Relaxed structures from a DFT study of As on Ge's site at the intrinsic stacking fault on (111) in Ge (Fd-3m)

They can include metastable forms, forms that only their symmetry keeps from distorting, and reference structures, such as a clean host or a free molecule. Many lattices were held, and may come from another functional. Learned potentials proposed many of the starting structures, and made any amorphous part.

A periodic cell with the fault and a point defect at one site (1 As and 191 Ge atoms), relaxed in r2SCAN:
192
Lattice="12.0491 -6.9566 0 0 13.9131 0 0 0 26.2725" pbc="T T T"
Ge 6.027 -3.48 2.44
Ge 10.042 -3.478 2.439
Ge 0.001 0 2.438
Ge 4.017 -0.001 2.439
Ge 8.033 0 2.437
Ge 2.009 3.478 2.439
Ge 6.024 3.477 2.44
Ge 10.041 3.478 2.439
Ge 0.001 6.958 2.44
Ge 4.017 6.956 2.437
Ge 8.033 6.956 2.439
Ge 2.009 10.434 2.439
Ge 8.036 -4.639 3.259
Ge 2.008 -1.16 3.255
Ge 6.026 -1.16 3.255
Ge 10.041 -1.159 3.255
Ge 0 2.318 3.256
Ge 4.015 2.317 3.259
Ge 8.033 2.318 3.255
Ge 2.009 5.798 3.255
Ge 6.024 5.797 3.255
Ge 10.042 5.797 3.256
Ge 0.001 9.278 3.259
Ge 4.018 9.274 3.254
Ge 8.035 -4.639 5.721
Ge 2.011 -1.161 5.716
Ge 6.027 -1.159 5.714
Ge 10.04 -1.158 5.714
Ge 0.001 2.32 5.716
Ge 4.016 2.318 5.721
Ge 8.033 2.317 5.714
Ge 2.01 5.798 5.714
Ge 6.023 5.797 5.714
Ge 10.041 5.796 5.717
Ge 0 9.276 5.721
Ge 4.018 9.273 5.713
Ge 10.047 -5.8 6.537
Ge 4.02 -2.321 6.528
Ge 8.034 -2.318 6.534
Ge 2.004 1.156 6.537
Ge 6.026 1.158 6.534
Ge 10.04 1.159 6.534
Ge 0 4.64 6.529
Ge 4.016 4.639 6.534
Ge 8.031 4.636 6.528
Ge 2.01 8.116 6.534
Ge 6.025 8.115 6.534
Ge 0.001 11.6 6.537
Ge 10.023 -5.787 9.002
Ge 4.021 -2.321 8.984
Ge 8.029 -2.315 8.991
Ge 2.027 1.17 9.001
Ge 6.031 1.161 8.991
Ge 10.039 1.154 8.991
Ge 0 4.643 8.985
Ge 4.021 4.642 8.991
Ge 8.028 4.635 8.984
Ge 2.009 8.11 8.991
Ge 6.019 8.117 8.991
Ge 0.001 11.573 9.003
Ge 6.026 -3.479 9.814
Ge 10.042 -3.467 9.809
Ge 0.001 0 9.775
Ge 4.027 -0.007 9.809
Ge 8.033 -0.001 9.819
Ge 2.008 3.49 9.81
Ge 6.024 3.478 9.815
Ge 10.03 3.473 9.809
Ge 8.023 6.95 9.809
Ge 0 6.957 9.814
Ge 4.017 6.957 9.819
Ge 2.02 10.429 9.809
Ge 6.03 -3.482 12.288
Ge 10.054 -3.461 12.28
As 0 0 12.3
Ge 4.026 -0.02 12.28
Ge 8.033 0 12.294
Ge 1.995 3.495 12.281
Ge 6.019 3.475 12.288
Ge 10.02 3.48 12.28
Ge 8.024 6.936 12.28
Ge 0 6.963 12.288
Ge 4.016 6.957 12.294
Ge 2.03 10.437 12.281
Ge 10.001 -5.775 13.134
Ge 4.027 -2.326 13.129
Ge 8.035 -2.325 13.124
Ge 2.048 1.182 13.134
Ge 6.019 1.161 13.124
Ge 10.045 1.163 13.125
Ge 4.015 4.632 13.124
Ge 8.022 4.631 13.129
Ge 0 4.65 13.129
Ge 2.004 8.119 13.124
Ge 6.031 8.117 13.124
Ge 0.001 11.547 13.134
Ge 10.046 -5.8 15.614
Ge 4.021 -2.322 15.602
Ge 8.033 -2.32 15.598
Ge 2.005 1.157 15.613
Ge 6.024 1.16 15.598
Ge 10.042 1.159 15.598
Ge 0 4.642 15.603
Ge 4.017 4.637 15.598
Ge 8.029 4.635 15.602
Ge 2.007 8.116 15.598
Ge 6.026 8.116 15.598
Ge 0 11.598 15.614
Ge 6.028 -3.481 16.422
Ge 10.042 -3.474 16.42
Ge 0.001 0 16.432
Ge 4.021 -0.004 16.42
Ge 8.032 -0.001 16.418
Ge 2.008 3.483 16.42
Ge 6.021 3.476 16.422
Ge 10.036 3.476 16.42
Ge 0 6.96 16.422
Ge 4.016 6.957 16.418
Ge 8.029 6.953 16.42
Ge 2.013 10.432 16.42
Ge 6.025 -3.479 18.88
Ge 10.041 -3.48 18.88
Ge 0.001 0 18.891
Ge 4.016 0.001 18.88
Ge 8.033 0 18.876
Ge 2.009 3.477 18.88
Ge 6.025 3.478 18.88
Ge 10.042 3.478 18.88
Ge 0 6.956 18.88
Ge 4.017 6.956 18.876
Ge 8.034 6.957 18.88
Ge 2.007 10.435 18.88
Ge 8.033 -4.638 19.697
Ge 2.011 -1.161 19.699
Ge 6.025 -1.16 19.695
Ge 10.041 -1.16 19.695
Ge 0.001 2.321 19.699
Ge 4.017 2.319 19.698
Ge 8.033 2.318 19.696
Ge 2.009 5.797 19.696
Ge 6.024 5.797 19.695
Ge 10.039 5.796 19.699
Ge 0 9.275 19.698
Ge 4.017 9.274 19.695
Ge 8.033 -4.638 22.157
Ge 2.009 -1.16 22.159
Ge 6.025 -1.159 22.155
Ge 10.041 -1.16 22.156
Ge 0 2.319 22.159
Ge 4.017 2.318 22.158
Ge 8.034 2.318 22.156
Ge 2.009 5.797 22.156
Ge 6.025 5.797 22.156
Ge 10.041 5.796 22.159
Ge 0.001 9.275 22.157
Ge 4.017 9.275 22.155
Ge 10.041 -5.797 22.975
Ge 4.018 -2.32 22.974
Ge 8.033 -2.319 22.973
Ge 2.009 1.159 22.975
Ge 6.025 1.159 22.974
Ge 10.042 1.159 22.974
Ge 0 4.639 22.975
Ge 4.017 4.637 22.974
Ge 8.032 4.637 22.975
Ge 2.009 8.116 22.974
Ge 6.025 8.115 22.973
Ge 0 11.594 22.975
Ge 10.041 -5.797 25.434
Ge 4.018 -2.32 25.434
Ge 8.033 -2.319 25.433
Ge 2.009 1.159 25.435
Ge 6.025 1.159 25.434
Ge 10.041 1.159 25.434
Ge 0 4.639 25.435
Ge 4.017 4.637 25.434
Ge 8.032 4.637 25.435
Ge 2.009 8.116 25.434
Ge 6.025 8.115 25.433
Ge 0 11.594 25.434
Ge 4.017 6.956 26.25
Ge 6.026 -3.48 26.252
Ge 10.042 -3.478 26.251
Ge 0 0 26.25
Ge 4.017 -0.001 26.251
Ge 8.033 0 26.25
Ge 2.008 3.478 26.252
Ge 6.024 3.477 26.253
Ge 10.041 3.478 26.252
Ge 0.001 6.958 26.253
Ge 8.033 6.956 26.251
Ge 2.009 10.435 26.251

A periodic cell with the fault and a point defect at one site (1 As and 191 Ge atoms), relaxed in r2SCAN:
192
Lattice="12.0491 -6.9566 0 0 13.9131 0 0 0 26.2725" pbc="T T T"
Ge 6.027 -3.48 2.439
Ge 10.04 -3.477 2.437
Ge 0 0 2.435
Ge 4.019 0 2.437
Ge 8.033 0 2.436
Ge 2.009 3.48 2.437
Ge 6.023 3.477 2.44
Ge 10.04 3.476 2.437
Ge 0 6.958 2.44
Ge 4.016 6.956 2.436
Ge 8.031 6.956 2.437
Ge 2.009 10.433 2.437
Ge 2.009 -1.16 3.248
Ge 0 2.319 3.248
Ge 10.041 5.797 3.249
Ge 8.036 -4.64 3.258
Ge 6.026 -1.16 3.255
Ge 10.041 -1.158 3.255
Ge 4.013 2.317 3.258
Ge 8.032 2.318 3.255
Ge 2.009 5.799 3.255
Ge 6.023 5.797 3.254
Ge 0 9.279 3.258
Ge 4.018 9.274 3.254
Ge 8.031 -4.637 5.722
Ge 2.017 -1.164 5.708
Ge 6.027 -1.16 5.714
Ge 10.04 -1.157 5.714
Ge 0.001 2.328 5.708
Ge 4.018 2.32 5.722
Ge 8.031 2.317 5.714
Ge 2.009 5.799 5.714
Ge 6.022 5.797 5.714
Ge 10.033 5.792 5.708
Ge 0 9.273 5.722
Ge 4.018 9.273 5.714
Ge 10.051 -5.803 6.519
Ge 4.023 -2.323 6.531
Ge 8.035 -2.318 6.537
Ge 1.999 1.154 6.52
Ge 6.025 1.157 6.536
Ge 10.039 1.161 6.537
Ge 0 4.644 6.531
Ge 4.014 4.639 6.536
Ge 8.028 4.635 6.531
Ge 2.01 8.117 6.537
Ge 6.025 8.114 6.536
Ge 0.001 11.605 6.519
Ge 10.003 -5.775 8.983
Ge 4.026 -2.324 8.987
Ge 8.033 -2.322 8.994
Ge 2.047 1.181 8.984
Ge 6.022 1.161 8.993
Ge 10.043 1.162 8.994
Ge 0 4.648 8.987
Ge 4.016 4.635 8.993
Ge 8.024 4.633 8.987
Ge 2.006 8.117 8.993
Ge 6.028 8.117 8.993
Ge 0.001 11.549 8.984
Ge 6.029 -3.481 9.825
Ge 10.052 -3.461 9.833
As 0 0 9.819
Ge 4.026 -0.018 9.833
Ge 8.033 0 9.823
Ge 1.997 3.495 9.833
Ge 6.02 3.476 9.825
Ge 10.021 3.48 9.833
Ge 8.024 6.938 9.833
Ge 0 6.961 9.825
Ge 4.017 6.957 9.823
Ge 2.029 10.436 9.833
Ge 6.026 -3.479 12.299
Ge 10.041 -3.466 12.303
Ge 0.001 0 12.341
Ge 4.028 -0.006 12.303
Ge 8.033 0 12.297
Ge 2.008 3.491 12.303
Ge 6.024 3.478 12.298
Ge 10.03 3.472 12.304
Ge 0 6.958 12.299
Ge 4.017 6.957 12.297
Ge 8.022 6.95 12.303
Ge 2.02 10.428 12.303
Ge 10.022 -5.786 13.112
Ge 4.021 -2.321 13.13
Ge 8.029 -2.316 13.125
Ge 2.029 1.171 13.113
Ge 6.03 1.162 13.125
Ge 10.041 1.154 13.126
Ge 0 4.643 13.131
Ge 4.021 4.641 13.125
Ge 8.029 4.635 13.131
Ge 2.009 8.11 13.125
Ge 6.02 8.118 13.125
Ge 0 11.571 13.113
Ge 10.045 -5.799 15.595
Ge 4.019 -2.32 15.604
Ge 8.033 -2.318 15.6
Ge 2.006 1.158 15.596
Ge 6.025 1.159 15.6
Ge 10.041 1.159 15.6
Ge 0.001 4.64 15.604
Ge 4.017 4.638 15.6
Ge 8.032 4.637 15.604
Ge 2.009 8.115 15.6
Ge 6.024 8.116 15.6
Ge 0.001 11.597 15.596
Ge 6.027 -3.479 16.421
Ge 10.041 -3.479 16.417
Ge 0.001 0 16.42
Ge 4.017 0 16.417
Ge 8.033 0 16.421
Ge 2.009 3.478 16.417
Ge 6.023 3.477 16.421
Ge 10.042 3.478 16.417
Ge 0 6.958 16.421
Ge 4.017 6.956 16.421
Ge 8.033 6.957 16.417
Ge 2.009 10.434 16.417
Ge 6.025 -3.478 18.879
Ge 10.041 -3.48 18.876
Ge 0.001 0 18.88
Ge 4.016 0.001 18.877
Ge 8.033 0 18.878
Ge 2.009 3.476 18.877
Ge 6.025 3.478 18.879
Ge 10.043 3.478 18.877
Ge 0.001 6.957 18.879
Ge 4.017 6.956 18.878
Ge 8.035 6.958 18.876
Ge 2.007 10.435 18.877
Ge 8.033 -4.638 19.696
Ge 2.009 -1.16 19.695
Ge 6.025 -1.159 19.694
Ge 10.041 -1.16 19.694
Ge 0 2.319 19.695
Ge 4.017 2.319 19.696
Ge 8.034 2.319 19.694
Ge 2.009 5.796 19.694
Ge 6.026 5.797 19.694
Ge 10.041 5.797 19.695
Ge 0.001 9.275 19.696
Ge 4.016 9.275 19.694
Ge 8.033 -4.638 22.155
Ge 2.009 -1.16 22.155
Ge 6.024 -1.159 22.154
Ge 10.041 -1.16 22.154
Ge 0 2.319 22.155
Ge 4.017 2.319 22.155
Ge 8.034 2.319 22.154
Ge 2.009 5.796 22.154
Ge 6.026 5.797 22.154
Ge 10.041 5.797 22.155
Ge 0.001 9.275 22.155
Ge 4.016 9.276 22.154
Ge 10.041 -5.797 22.972
Ge 4.017 -2.319 22.973
Ge 8.033 -2.319 22.971
Ge 2.008 1.159 22.972
Ge 6.025 1.16 22.972
Ge 10.042 1.159 22.972
Ge 0.001 4.638 22.973
Ge 4.017 4.638 22.971
Ge 8.033 4.637 22.973
Ge 2.009 8.115 22.972
Ge 6.025 8.116 22.971
Ge 0 11.594 22.972
Ge 10.041 -5.797 25.432
Ge 4.018 -2.319 25.433
Ge 8.033 -2.319 25.431
Ge 2.009 1.16 25.432
Ge 6.025 1.159 25.432
Ge 10.041 1.159 25.432
Ge 0 4.639 25.433
Ge 4.017 4.638 25.431
Ge 8.032 4.637 25.433
Ge 2.009 8.116 25.432
Ge 6.024 8.116 25.431
Ge 0 11.593 25.432
Ge 10.041 -3.478 26.249
Ge 0 0 26.247
Ge 4.017 0 26.249
Ge 8.033 0 26.249
Ge 2.009 3.479 26.249
Ge 10.041 3.478 26.249
Ge 4.017 6.956 26.249
Ge 8.032 6.956 26.249
Ge 2.009 10.434 26.249
Ge 6.026 -3.479 26.251
Ge 6.023 3.477 26.251
Ge 0 6.958 26.251

A periodic cell with the fault and a point defect at one site (1 As and 191 Ge atoms), relaxed in r2SCAN:
192
Lattice="12.0491 -6.9566 0 0 13.9131 0 0 0 26.2725" pbc="T T T"
Ge 6.026 -3.479 2.435
Ge 10.043 -3.478 2.442
Ge -0.001 -0.001 2.436
Ge 4.019 -0.001 2.436
Ge 8.035 0 2.436
Ge 2.009 3.481 2.436
Ge 6.024 3.478 2.442
Ge 10.041 3.478 2.435
Ge 0 6.958 2.435
Ge 4.017 6.958 2.436
Ge 8.032 6.957 2.435
Ge 2.009 10.436 2.442
Ge 8.033 -4.639 3.254
Ge 2.009 -1.153 3.255
Ge 6.027 -1.16 3.252
Ge 10.043 -1.158 3.254
Ge 0.006 2.316 3.256
Ge 4.012 2.316 3.255
Ge 8.034 2.318 3.254
Ge 2.009 5.8 3.252
Ge 6.025 5.799 3.254
Ge 10.04 5.797 3.252
Ge -0.001 9.276 3.254
Ge 4.018 9.276 3.254
Ge 8.028 -4.635 5.713
Ge 12.032 -4.627 5.721
Ge 6.029 -1.162 5.711
Ge 10.037 -1.156 5.713
Ge 4.036 2.33 5.721
Ge 8.038 2.321 5.714
Ge 2.009 5.802 5.711
Ge 6.03 5.801 5.713
Ge 10.037 5.795 5.71
Ge 0 9.27 5.713
Ge 4.018 9.27 5.713
Ge 2.009 12.733 5.721
Ge 4.026 -2.324 6.53
Ge 8.034 -2.319 6.536
Ge 2.009 1.16 6.492
Ge 6.034 1.155 6.53
Ge 10.041 1.16 6.539
Ge 0 4.648 6.53
Ge 4.017 4.648 6.53
Ge 8.033 4.638 6.536
Ge 12.041 4.632 6.529
Ge 2.008 8.118 6.536
Ge 6.025 8.116 6.539
Ge 10.032 8.112 6.529
Ge 10.032 -5.779 8.984
Ge 8.026 -2.315 8.992
Ge 12.029 -2.32 8.984
As 2.008 1.16 8.998
Ge 6.034 1.178 8.985
Ge 10.041 1.16 8.997
Ge 4.037 4.637 8.984
Ge 8.039 4.641 8.992
Ge 2.008 8.109 8.992
Ge 6.025 8.116 8.997
Ge 0.011 11.577 8.984
Ge 4.005 11.578 8.984
Ge 6.023 -3.474 9.826
Ge 10.03 -3.472 9.828
Ge 4.055 -0.022 9.834
Ge 8.029 -0.001 9.826
Ge 2.008 3.523 9.835
Ge 6.035 3.485 9.829
Ge 10.042 3.483 9.826
Ge 12.011 6.935 9.835
Ge 0.004 6.953 9.826
Ge 4.013 6.954 9.826
Ge 8.037 6.955 9.826
Ge 2.008 10.423 9.828
Ge 6.026 -3.479 12.299
Ge 10.038 -3.477 12.301
Ge 0.004 0.003 12.313
Ge 4.012 0.002 12.313
Ge 8.033 -0.001 12.299
Ge 2.008 3.474 12.313
Ge 6.027 3.48 12.301
Ge 10.039 3.479 12.299
Ge 0 6.958 12.299
Ge 4.015 6.957 12.299
Ge 8.032 6.955 12.299
Ge 2.008 10.432 12.301
Ge 10.036 -5.794 13.122
Ge 8.031 -2.318 13.125
Ge 12.044 -2.317 13.122
Ge 2.008 1.159 13.134
Ge 6.029 1.162 13.122
Ge 10.04 1.16 13.122
Ge 4.021 4.64 13.122
Ge 8.034 4.638 13.126
Ge 2.008 8.115 13.125
Ge 6.024 8.115 13.122
Ge 0 11.589 13.122
Ge 4.016 11.589 13.122
Ge 10.041 -5.797 15.599
Ge 4.016 -2.319 15.599
Ge 8.033 -2.319 15.6
Ge 2.008 1.159 15.61
Ge 6.024 1.159 15.599
Ge 10.04 1.16 15.598
Ge 0 4.637 15.599
Ge 4.016 4.638 15.599
Ge 8.033 4.638 15.601
Ge 2.008 8.116 15.6
Ge 6.024 8.116 15.598
Ge 0 11.594 15.599
Ge 6.025 -3.479 16.418
Ge 10.041 -3.479 16.418
Ge 4.018 -0.001 16.421
Ge 8.033 0 16.419
Ge 2.008 3.481 16.421
Ge 6.024 3.478 16.418
Ge 10.041 3.478 16.419
Ge -0.001 6.957 16.418
Ge 4.016 6.957 16.419
Ge 8.032 6.957 16.419
Ge 12.047 6.956 16.421
Ge 2.008 10.435 16.419
Ge 6.024 -3.478 18.877
Ge 10.041 -3.478 18.877
Ge -0.001 0 18.879
Ge 4.017 0 18.879
Ge 8.033 0.001 18.878
Ge 2.008 3.479 18.879
Ge 6.025 3.478 18.877
Ge 10.041 3.478 18.878
Ge 0 6.956 18.877
Ge 4.017 6.956 18.877
Ge 8.033 6.957 18.877
Ge 2.008 10.435 18.877
Ge 8.033 -4.637 19.694
Ge 2.008 -1.16 19.695
Ge 6.025 -1.16 19.695
Ge 10.041 -1.159 19.694
Ge 0 2.319 19.694
Ge 4.017 2.319 19.695
Ge 8.033 2.319 19.695
Ge 2.008 5.798 19.695
Ge 6.025 5.797 19.695
Ge 10.04 5.797 19.695
Ge 0 9.275 19.694
Ge 4.016 9.275 19.694
Ge 8.033 -4.638 22.154
Ge 2.008 -1.16 22.154
Ge 6.026 -1.16 22.156
Ge 10.041 -1.159 22.154
Ge 0 2.319 22.154
Ge 4.017 2.319 22.155
Ge 8.033 2.319 22.155
Ge 2.009 5.798 22.156
Ge 6.025 5.797 22.155
Ge 10.04 5.797 22.155
Ge 0 9.276 22.155
Ge 4.017 9.276 22.154
Ge 10.041 -5.797 22.972
Ge 4.017 -2.319 22.972
Ge 8.034 -2.319 22.973
Ge 2.008 1.16 22.971
Ge 6.025 1.159 22.972
Ge 10.041 1.16 22.972
Ge 0 4.638 22.972
Ge 4.016 4.638 22.972
Ge 8.032 4.637 22.974
Ge 2.009 8.117 22.973
Ge 6.025 8.116 22.972
Ge 0 11.595 22.972
Ge 10.041 -5.797 25.432
Ge 4.017 -2.319 25.432
Ge 8.035 -2.319 25.434
Ge 2.009 1.16 25.431
Ge 6.025 1.159 25.432
Ge 10.041 1.16 25.431
Ge 0 4.638 25.432
Ge 4.017 4.638 25.432
Ge 8.032 4.637 25.434
Ge 2.009 8.118 25.434
Ge 6.025 8.116 25.431
Ge 0 11.594 25.432
Ge 6.026 -3.478 26.248
Ge 0.001 0.001 26.248
Ge 4.016 0 26.248
Ge 8.034 0 26.249
Ge 2.008 3.478 26.248
Ge 10.041 3.478 26.249
Ge 0 6.958 26.248
Ge 4.017 6.957 26.249
Ge 8.033 6.957 26.248
Ge 10.044 -3.479 26.252
Ge 6.023 3.477 26.252
Ge 2.009 10.438 26.252

A periodic cell with the fault and a point defect at one site (1 As and 191 Ge atoms), relaxed in r2SCAN:
192
Lattice="12.0491 -6.9566 0 0 13.9131 0 0 0 26.2725" pbc="T T T"
Ge 6.02 -3.474 2.435
Ge 10.021 -3.477 2.426
As 0 0.001 2.443
Ge 4.026 0.019 2.427
Ge 8.033 0.001 2.438
Ge 2.028 3.48 2.427
Ge 6.029 3.483 2.435
Ge 10.051 3.462 2.427
Ge 0 6.952 2.435
Ge 4.017 6.958 2.438
Ge 8.022 6.975 2.427
Ge 1.998 10.418 2.427
Ge 8.024 -4.631 3.269
Ge 2.047 -1.181 3.274
Ge 6.022 -1.16 3.265
Ge 10.043 -1.16 3.265
Ge 4.025 2.326 3.269
Ge 8.032 2.323 3.266
Ge 0 2.367 3.275
Ge 2.006 5.797 3.265
Ge 6.028 5.797 3.266
Ge 10.001 5.775 3.275
Ge 0 9.266 3.269
Ge 4.017 9.28 3.265
Ge 8.026 -4.633 5.727
Ge 1.997 -1.152 5.74
Ge 6.025 -1.156 5.724
Ge 10.038 -1.159 5.724
Ge 0 2.309 5.74
Ge 4.022 2.323 5.727
Ge 8.035 2.318 5.724
Ge 2.01 5.798 5.724
Ge 6.024 5.801 5.724
Ge 10.051 5.805 5.74
Ge 0 9.271 5.727
Ge 4.014 9.275 5.724
Ge 4.017 -2.318 6.538
Ge 8.031 -2.316 6.546
Ge 6.027 1.161 6.546
Ge 10.04 1.159 6.546
Ge 0 4.641 6.538
Ge 4.017 4.64 6.546
Ge 8.031 4.638 6.538
Ge 2.008 8.116 6.546
Ge 6.022 8.117 6.546
Ge 10.032 -5.79 6.551
Ge 2.016 1.166 6.551
Ge 0 11.586 6.551
Ge 10.04 -5.796 9.008
Ge 4.013 -2.316 9
Ge 8.031 -2.317 9.003
Ge 2.009 1.161 9.008
Ge 6.026 1.16 9.004
Ge 10.04 1.159 9.004
Ge 0 4.636 9
Ge 4.017 4.64 9.004
Ge 8.035 4.64 9
Ge 2.008 8.116 9.004
Ge 6.023 8.117 9.003
Ge 0 11.594 9.009
Ge 6.023 -3.477 9.82
Ge 10.04 -3.476 9.822
Ge 0 0.001 9.823
Ge 4.018 0.001 9.823
Ge 8.033 0.001 9.824
Ge 2.008 3.48 9.823
Ge 6.026 3.48 9.82
Ge 10.04 3.478 9.823
Ge 0 6.956 9.82
Ge 4.016 6.957 9.824
Ge 8.031 6.958 9.823
Ge 2.009 10.435 9.824
Ge 6.025 -3.478 12.297
Ge 10.042 -3.477 12.298
Ge 0 0.001 12.299
Ge 4.017 0 12.299
Ge 8.033 0.001 12.299
Ge 2.008 3.479 12.298
Ge 6.024 3.479 12.297
Ge 10.04 3.479 12.299
Ge 0 6.957 12.297
Ge 4.016 6.957 12.299
Ge 8.032 6.956 12.298
Ge 2.009 10.436 12.299
Ge 10.041 -5.796 13.118
Ge 4.018 -2.319 13.12
Ge 8.033 -2.318 13.119
Ge 2.009 1.16 13.118
Ge 6.025 1.16 13.119
Ge 10.041 1.16 13.119
Ge 0 4.64 13.119
Ge 4.016 4.638 13.119
Ge 8.031 4.638 13.12
Ge 2.008 8.117 13.119
Ge 6.024 8.116 13.119
Ge 0 11.595 13.119
Ge 10.041 -5.796 15.594
Ge 4.017 -2.318 15.596
Ge 8.033 -2.318 15.595
Ge 2.009 1.16 15.594
Ge 6.024 1.16 15.595
Ge 10.041 1.16 15.595
Ge 0 4.64 15.595
Ge 4.016 4.639 15.595
Ge 8.032 4.638 15.596
Ge 2.008 8.117 15.595
Ge 6.025 8.117 15.595
Ge 0 11.595 15.595
Ge 6.026 -3.478 16.415
Ge 10.041 -3.478 16.414
Ge 0 0.001 16.412
Ge 4.016 0.001 16.414
Ge 8.033 0.001 16.413
Ge 2.008 3.479 16.414
Ge 6.023 3.478 16.415
Ge 10.041 3.479 16.414
Ge 0 6.959 16.415
Ge 4.017 6.957 16.413
Ge 8.033 6.957 16.414
Ge 2.008 10.436 16.414
Ge 6.026 -3.478 18.874
Ge 10.041 -3.477 18.872
Ge 0 0.001 18.87
Ge 4.017 0.001 18.873
Ge 8.033 0.001 18.871
Ge 2.009 3.479 18.872
Ge 6.023 3.478 18.874
Ge 10.041 3.479 18.872
Ge 0 6.959 18.873
Ge 4.017 6.958 18.871
Ge 8.033 6.957 18.872
Ge 2.009 10.436 18.873
Ge 8.035 -4.638 19.693
Ge 2.008 -1.158 19.689
Ge 6.025 -1.159 19.689
Ge 10.041 -1.158 19.688
Ge 0 2.319 19.688
Ge 4.014 2.318 19.693
Ge 8.033 2.319 19.689
Ge 2.009 5.799 19.688
Ge 6.024 5.798 19.688
Ge 10.041 5.798 19.688
Ge 0 9.279 19.693
Ge 4.017 9.276 19.689
Ge 2.011 -1.16 22.149
Ge 6.026 -1.159 22.148
Ge 10.041 -1.158 22.147
Ge 0 2.322 22.149
Ge 8.033 2.318 22.148
Ge 2.009 5.799 22.148
Ge 6.024 5.797 22.148
Ge 10.039 5.797 22.149
Ge 4.017 9.275 22.148
Ge 8.034 -4.638 22.154
Ge 4.015 2.318 22.155
Ge 0 9.278 22.154
Ge 10.047 -5.799 22.97
Ge 4.019 -2.319 22.965
Ge 8.034 -2.317 22.968
Ge 2.003 1.157 22.97
Ge 6.025 1.159 22.968
Ge 10.04 1.16 22.967
Ge 0 4.641 22.965
Ge 4.016 4.639 22.968
Ge 8.031 4.637 22.965
Ge 2.009 8.117 22.968
Ge 6.025 8.115 22.967
Ge 0 11.602 22.97
Ge 10.023 -5.785 25.436
Ge 4.021 -2.321 25.424
Ge 8.028 -2.314 25.427
Ge 2.026 1.171 25.436
Ge 6.03 1.163 25.427
Ge 10.041 1.155 25.426
Ge 0 4.643 25.424
Ge 4.021 4.642 25.426
Ge 8.029 4.636 25.424
Ge 2.009 8.111 25.427
Ge 6.019 8.119 25.426
Ge 0 11.574 25.436
Ge 6.026 -3.478 26.249
Ge 10.04 -3.467 26.243
Ge 0 0.001 26.209
Ge 4.026 -0.004 26.243
Ge 2.009 3.49 26.243
Ge 6.024 3.479 26.25
Ge 10.032 3.473 26.243
Ge 0 6.958 26.249
Ge 8.023 6.953 26.243
Ge 2.017 10.43 26.243
Ge 8.033 0.001 26.251
Ge 4.017 6.957 26.251
